Relaxed structures: RbSrCl2Br

Films of RbSrCl2Br with (100) faces were cut to different thicknesses. Each has the bulk's composition, and bare surfaces. Indices refer to the conventional cell of the ordered crystal (P4/mbm). The in-plane lattice was held at the bulk's, and all atoms relaxed.

RbSrCl2Br (P4/mbm), relaxed in PBEsol (VASP):
{"group": "P4/mbm", "cell": {"a": 7.597, "c": 5.959}, "sites": [["Br", "2b", 0, 0, 0.5], ["Cl", "4g", 0.1669, 0.6669, 0], ["Rb", "2c", 0, 0.5, 0.5], ["Sr", "2a", 0, 0, 0]]}

RbSrCl2Br (P4/mbm), relaxed in r2SCAN (VASP):
{"group": "P4/mbm", "cell": {"a": 7.675, "c": 6.018}, "sites": [["Br", "2b", 0, 0, 0.5], ["Cl", "4g", 0.1681, 0.6681, 0], ["Rb", "2c", 0, 0.5, 0.5], ["Sr", "2a", 0, 0, 0]]}

The (100) surface of RbSrCl2Br (P4/mbm), 3.8 Å film, relaxed in HSE06 (VASP):
5
Lattice="7.728 0 0 0 6.0389 0 0 0 15.5349" pbc="T T F"
Cl 6.344 0 6.612
Sr 3.864 0 7.767
Rb 0 3.019 7.767
Br 3.864 3.019 7.767
Cl 1.384 0 8.923

The (100) surface of RbSrCl2Br (P4/mbm), 3.8 Å film, relaxed in PBEsol (VASP):
5
Lattice="7.5971 0 0 0 5.9585 0 0 0 15.5349" pbc="T T F"
Cl 6.263 0 6.624
Sr 3.799 0 7.767
Rb 0 2.979 7.767
Br 3.799 2.979 7.767
Cl 1.334 0 8.911

The (100) surface of RbSrCl2Br (P4/mbm), 3.8 Å film, relaxed in r2SCAN (VASP):
5
Lattice="7.6747 0 0 0 6.0174 0 0 0 15.5349" pbc="T T F"
Cl 6.32 0 6.601
Sr 3.837 0 7.767
Rb 0 3.009 7.767
Br 3.837 3.009 7.767
Cl 1.355 0 8.934

The (100) surface of RbSrCl2Br (P4/mbm), 7.6 Å film, relaxed in HSE06 (VASP):
10
Lattice="7.728 0 0 0 6.0389 0 0 0 19.3333" pbc="T T F"
Cl 6.15 0 6.345
Rb 7.506 3.019 7.299
Sr 4.159 0 8.22
Br 4.032 3.019 8.366
Cl 1.338 0 8.48
Cl 5.202 0 10.853
Br 0.168 3.019 10.967
Sr 0.295 0 11.113
Rb 3.642 3.019 12.034
Cl 2.286 0 12.988

The (100) surface of RbSrCl2Br (P4/mbm), 7.6 Å film, relaxed in PBEsol (VASP):
10
Lattice="7.5971 0 0 0 5.9585 0 0 0 19.3333" pbc="T T F"
Cl 6.041 0 6.384
Rb 7.369 2.979 7.325
Sr 4.096 0 8.273
Cl 1.295 0 8.435
Br 3.99 2.979 8.467
Cl 5.093 0 10.898
Br 0.192 2.979 10.866
Sr 0.297 0 11.06
Rb 3.57 2.979 12.008
Cl 2.243 0 12.949

The (100) surface of RbSrCl2Br (P4/mbm), 7.6 Å film, relaxed in r2SCAN (VASP):
10
Lattice="7.6747 0 0 0 6.0174 0 0 0 19.3333" pbc="T T F"
Cl 6.138 0 6.343
Rb 7.488 3.009 7.345
Sr 4.123 0 8.195
Br 3.972 3.009 8.37
Cl 1.302 0 8.498
Cl 5.14 0 10.835
Br 0.135 3.009 10.963
Sr 0.286 0 11.138
Rb 3.651 3.009 11.988
Cl 2.3 0 12.99

The (100) surface of RbSrCl2Br (P4/mbm), 11.4 Å film, relaxed in HSE06 (VASP):
15
Lattice="7.728 0 0 0 6.0389 0 0 0 23.1316" pbc="T T F"
Cl 6.183 0 6.369
Rb 7.408 3.019 7.605
Sr 3.867 0 7.849
Br 3.591 3.019 7.862
Cl 1.206 0 8.933
Cl 5.152 0 10.333
Sr 0 0 11.566
Br 0 3.019 11.566
Rb 3.864 3.019 11.566
Cl 2.576 0 12.798
Cl 6.522 0 14.198
Sr 3.861 0 15.282
Br 4.137 3.019 15.269
Rb 0.32 3.019 15.527
Cl 1.545 0 16.762

The (100) surface of RbSrCl2Br (P4/mbm), 11.4 Å film, relaxed in PBEsol (VASP):
15
Lattice="7.5971 0 0 0 5.9585 0 0 0 23.1316" pbc="T T F"
Cl 6.145 0 6.466
Rb 7.295 2.979 7.748
Sr 3.814 0 7.877
Br 3.541 2.979 7.959
Cl 1.182 0 8.967
Cl 5.047 0 10.355
Sr 0 0 11.566
Br 0 2.979 11.566
Rb 3.799 2.979 11.566
Cl 2.55 0 12.777
Cl 6.415 0 14.164
Br 4.056 2.979 15.173
Sr 3.783 0 15.254
Rb 0.302 2.979 15.383
Cl 1.453 0 16.666

The (100) surface of RbSrCl2Br (P4/mbm), 11.4 Å film, relaxed in r2SCAN (VASP):
15
Lattice="7.6747 0 0 0 6.0174 0 0 0 23.1316" pbc="T T F"
Cl 6.208 0 6.416
Rb 7.373 3.009 7.724
Sr 3.849 0 7.828
Br 3.577 3.009 7.91
Cl 1.206 0 8.953
Cl 5.108 0 10.327
Sr 0 0 11.566
Br 0 3.009 11.566
Rb 3.837 3.009 11.566
Cl 2.567 0 12.805
Cl 6.469 0 14.178
Br 4.097 3.009 15.222
Sr 3.825 0 15.304
Rb 0.301 3.009 15.408
Cl 1.467 0 16.716
